Relaxed crystal structures

Sr2CoO2Cl2 (I4/mmm), relaxed in r2SCAN+rVV10:
{"group": "I4/mmm", "cell": {"a": 4.026, "c": 15.065}, "sites": [["Sr", "4e", 0, 0, 0.3919], ["Co", "2a", 0, 0, 0], ["O", "4c", 0, 0.5, 0], ["Cl", "4e", 0, 0, 0.1805]]}

Sr2CoO3Cl (Pmmn), relaxed in r2SCAN+rVV10:
{"group": "Pmmn", "origin": 2, "cell": {"a": 3.728, "b": 4.002, "c": 14.354}, "sites": [["Sr", "2a", 0.25, 0.25, 0.0946], ["Sr", "2a", 0.25, 0.25, 0.3437], ["Co", "2a", 0.25, 0.25, 0.7912], ["O", "2a", 0.25, 0.25, 0.9245], ["O", "2b", 0.25, 0.75, 0.2348], ["O", "2b", 0.25, 0.75, 0.7749], ["Cl", "2a", 0.25, 0.25, 0.5747]]}

SrBi2O4Cl (P4/mmm), relaxed in r2SCAN+rVV10:
{"group": "P4/mmm", "cell": {"a": 3.872, "c": 9.414}, "sites": [["Sr", "1a", 0, 0, 0], ["Bi", "2h", 0.5, 0.5, 0.2893], ["O", "4i", 0, 0.5, 0.1756], ["Cl", "1b", 0, 0, 0.5]]}

SrBiO2Cl (Cmmm), relaxed in r2SCAN+rVV10:
{"group": "Cmmm", "cell": {"a": 5.582, "b": 12.598, "c": 5.682}, "sites": [["Sr", "4j", 0, 0.3533, 0.5], ["Bi", "4i", 0, 0.1661, 0], ["O", "8m", 0.25, 0.25, 0.234], ["Cl", "2b", 0.5, 0, 0], ["Cl", "2d", 0, 0, 0.5]]}

SrBiO2Cl (I41/amd), relaxed in r2SCAN+rVV10:
{"group": "I4_1/amd", "origin": 2, "cell": {"a": 5.638, "c": 24.58}, "sites": [["Sr", "8e", 0, 0.25, 0.5561], ["Bi", "8e", 0, 0.25, 0.0412], ["O", "16f", 0.2357, 0, 0], ["Cl", "4a", 0, 0.75, 0.125], ["Cl", "4b", 0, 0.25, 0.375]]}

SrLaO2Cl (Cmcm), relaxed in r2SCAN+rVV10:
{"group": "Cmcm", "cell": {"a": 5.798, "b": 12.676, "c": 5.775}, "sites": [["Sr", "4c", 0, 0.407, 0.25], ["La", "4c", 0, 0.0868, 0.25], ["O", "8e", 0.239, 0, 0], ["Cl", "4c", 0, 0.7486, 0.25]]}

Sr2Bi5O8Cl3 (P4/mmm), relaxed in r2SCAN+rVV10:
{"group": "P4/mmm", "cell": {"a": 3.929, "c": 21.469}, "sites": [["Bi", "1a", 0, 0, 0], ["O", "4i", 0, 0.5, 0.0689], ["Bi", "2h", 0.5, 0.5, 0.1189], ["Cl", "2g", 0, 0, 0.2101], ["Sr", "2h", 0.5, 0.5, 0.2984], ["O", "4i", 0, 0.5, 0.3597], ["Bi", "2g", 0, 0, 0.4096], ["Cl", "1d", 0.5, 0.5, 0.5]]}

Sr2Bi5O8Cl3 (P4mm), relaxed in r2SCAN+rVV10:
{"group": "P4mm", "cell": {"a": 3.919, "c": 21.646}, "sites": [["Bi", "1a", 0, 0, 0], ["O", "2c", 0.5, 0, 0.0737], ["Bi", "1b", 0.5, 0.5, 0.1207], ["Cl", "1a", 0, 0, 0.2256], ["Sr", "1b", 0.5, 0.5, 0.2991], ["O", "2c", 0.5, 0, 0.3648], ["Bi", "1a", 0, 0, 0.4117], ["Cl", "1b", 0.5, 0.5, 0.5169], ["Sr", "1a", 0, 0, 0.5904], ["O", "2c", 0.5, 0, 0.6561], ["Bi", "1b", 0.5, 0.5, 0.703], ["Cl", "1a", 0, 0, 0.8064], ["Bi", "1b", 0.5, 0.5, 0.8833], ["O", "2c", 0.5, 0, 0.9362]]}

SrBiO2Cl (I41/amd), relaxed in r2SCAN:
{"group": "I4_1/amd", "origin": 2, "cell": {"a": 5.663, "c": 24.979}, "sites": [["Sr", "8e", 0, 0.25, 0.5553], ["Bi", "8e", 0, 0.25, 0.0405], ["O", "16f", 0.2353, 0, 0], ["Cl", "4a", 0, 0.75, 0.125], ["Cl", "4b", 0, 0.25, 0.375]]}
